Relaxed surfaces of PtRh4Pd2 (R3m)

Miller indices refer to the conventional cell with roughly a = 2.7 Å, c = 46.8 Å. A slab's termination, or an adsorbate's site, needn't be the most stable one. Unless it was free, the lattice is the bulk crystal's, which may come from another functional.

A (0001) slab (2 Pd, 1 Pt and 4 Rh atoms), relaxed in r2SCAN with the first 3 atoms held:
7
Lattice="2.7175 0 0 -1.3588 2.3534 0 0 0 27.6283" pbc="T T F"
Rh 1.359 0.784 11.586
Rh 0 0 13.767
Rh 0 1.569 15.913
Pt 0 0 7.182
Rh 0 1.569 9.456
Pd 1.359 0.784 18.148
Pd 0 0 20.45

A (0001) slab (2 Pd, 1 Pt and 4 Rh atoms), relaxed in r2SCAN with the first 3 atoms held:
7
Lattice="2.7175 0 0 -1.3588 2.3534 0 0 0 27.6616" pbc="T T F"
Rh 1.359 0.784 11.773
Rh 0 0 13.92
Rh 0 1.569 16.101
Pd 0 0 7.179
Pt 0 1.569 9.512
Rh 1.359 0.784 18.229
Pd 0 0 20.485

A (0001) slab (2 Pd, 1 Pt and 4 Rh atoms), relaxed in RPBE with the first 3 atoms held:
7
Lattice="2.7585 0 0 -1.3793 2.389 0 0 0 27.8276" pbc="T T F"
Rh 1.379 0.796 11.642
Rh 0 0 13.854
Rh 0 1.593 16.027
Pt 0 0 7.18
Rh 0 1.593 9.483
Pd 1.379 0.796 18.3
Pd 0 0 20.649

A (0001) slab with H added as an adsorbate (1 H, 8 Pd, 4 Pt and 16 Rh atoms), relaxed in RPBE with the first 20 atoms held:
29
Lattice="5.5171 0 0 -2.7585 4.7779 0 0 0 27.8276" pbc="T T F"
Pt 0 0 5.93
Pt 2.759 0 5.93
Pt -1.379 2.389 5.93
Pt 1.379 2.389 5.93
Rh 0 1.593 8.233
Rh 2.759 1.593 8.233
Rh -1.379 3.982 8.233
Rh 1.379 3.982 8.233
Rh 1.379 0.796 10.392
Rh 4.138 0.796 10.392
Rh 0 3.185 10.392
Rh 2.759 3.185 10.392
Rh 0 0 12.604
Rh 2.759 0 12.604
Rh -1.379 2.389 12.604
Rh 1.379 2.389 12.604
Rh 0 1.593 14.777
Rh 2.759 1.593 14.777
Rh -1.379 3.982 14.777
Rh 1.379 3.982 14.777
Pd 1.379 0.796 17.064
Pd 4.138 0.796 17.053
Pd 0.001 3.186 17.053
Pd 2.758 3.186 17.053
Pd 0.016 0.009 19.428
Pd 2.743 0.009 19.428
Pd -1.379 2.389 19.399
Pd 1.379 2.371 19.428
H 1.379 3.982 20.258

A (0001) slab with H added as an adsorbate (1 H, 8 Pd, 4 Pt and 16 Rh atoms), relaxed in RPBE with the first 20 atoms held:
29
Lattice="5.5171 0 0 -2.7585 4.7779 0 0 0 27.8276" pbc="T T F"
Pt 0 0 5.93
Pt 2.759 0 5.93
Pt -1.379 2.389 5.93
Pt 1.379 2.389 5.93
Rh 0 1.593 8.233
Rh 2.759 1.593 8.233
Rh -1.379 3.982 8.233
Rh 1.379 3.982 8.233
Rh 1.379 0.796 10.392
Rh 4.138 0.796 10.392
Rh 0 3.185 10.392
Rh 2.759 3.185 10.392
Rh 0 0 12.604
Rh 2.759 0 12.604
Rh -1.379 2.389 12.604
Rh 1.379 2.389 12.604
Rh 0 1.593 14.777
Rh 2.759 1.593 14.777
Rh -1.379 3.982 14.777
Rh 1.379 3.982 14.777
Pd 1.379 0.796 17.063
Pd 4.138 0.794 17.052
Pd 0.002 3.186 17.052
Pd 2.757 3.186 17.052
Pd -1.379 2.389 19.371
Pd 1.379 2.405 19.443
Pd 0.014 4.77 19.443
Pd 2.744 4.77 19.443
H 1.379 0.796 20.28

A (0001) slab with H added as an adsorbate (1 H, 8 Pd, 4 Pt and 16 Rh atoms), relaxed in RPBE with the first 20 atoms held:
29
Lattice="5.5171 0 0 -2.7585 4.7779 0 0 0 27.8276" pbc="T T F"
Pd 0 0 5.929
Pd 2.759 0 5.929
Pd -1.379 2.389 5.929
Pd 1.379 2.389 5.929
Pd 1.379 0.796 8.278
Pd 4.138 0.796 8.278
Pd 0 3.185 8.278
Pd 2.759 3.185 8.278
Rh 0 1.593 10.551
Rh 2.759 1.593 10.551
Rh -1.379 3.982 10.551
Rh 1.379 3.982 10.551
Rh 0 0 12.724
Rh 2.759 0 12.724
Rh -1.379 2.389 12.724
Rh 1.379 2.389 12.724
Rh 1.379 0.796 14.936
Rh 4.138 0.796 14.936
Rh 0 3.185 14.936
Rh 2.759 3.185 14.936
Rh 0 1.593 17.119
Rh 2.759 1.594 17.102
Rh -1.381 3.981 17.102
Rh 1.381 3.981 17.102
Pt 2.759 0 19.396
Pt 0 0.026 19.457
Pt -1.357 2.376 19.457
Pt 1.357 2.376 19.457
H 2.759 3.185 20.384

A (0001) slab with H added as an adsorbate (1 H, 8 Pd, 4 Pt and 16 Rh atoms), relaxed in RPBE with the first 20 atoms held:
29
Lattice="5.5171 0 0 -2.7585 4.7779 0 0 0 27.8276" pbc="T T F"
Pd 0 0 5.929
Pd 2.759 0 5.929
Pd -1.379 2.389 5.929
Pd 1.379 2.389 5.929
Pd 1.379 0.796 8.278
Pd 4.138 0.796 8.278
Pd 0 3.185 8.278
Pd 2.759 3.185 8.278
Rh 0 1.593 10.551
Rh 2.759 1.593 10.551
Rh -1.379 3.982 10.551
Rh 1.379 3.982 10.551
Rh 0 0 12.724
Rh 2.759 0 12.724
Rh -1.379 2.389 12.724
Rh 1.379 2.389 12.724
Rh 1.379 0.796 14.936
Rh 4.138 0.796 14.936
Rh 0 3.185 14.936
Rh 2.759 3.185 14.936
Rh 0 1.586 17.117
Rh 2.759 1.593 17.095
Rh -1.385 3.985 17.117
Rh 1.385 3.985 17.117
Pt -1.376 2.391 19.41
Pt 1.376 2.391 19.41
Pt 0 4.775 19.41
Pt 0 0 19.531
H 0 0 21.094
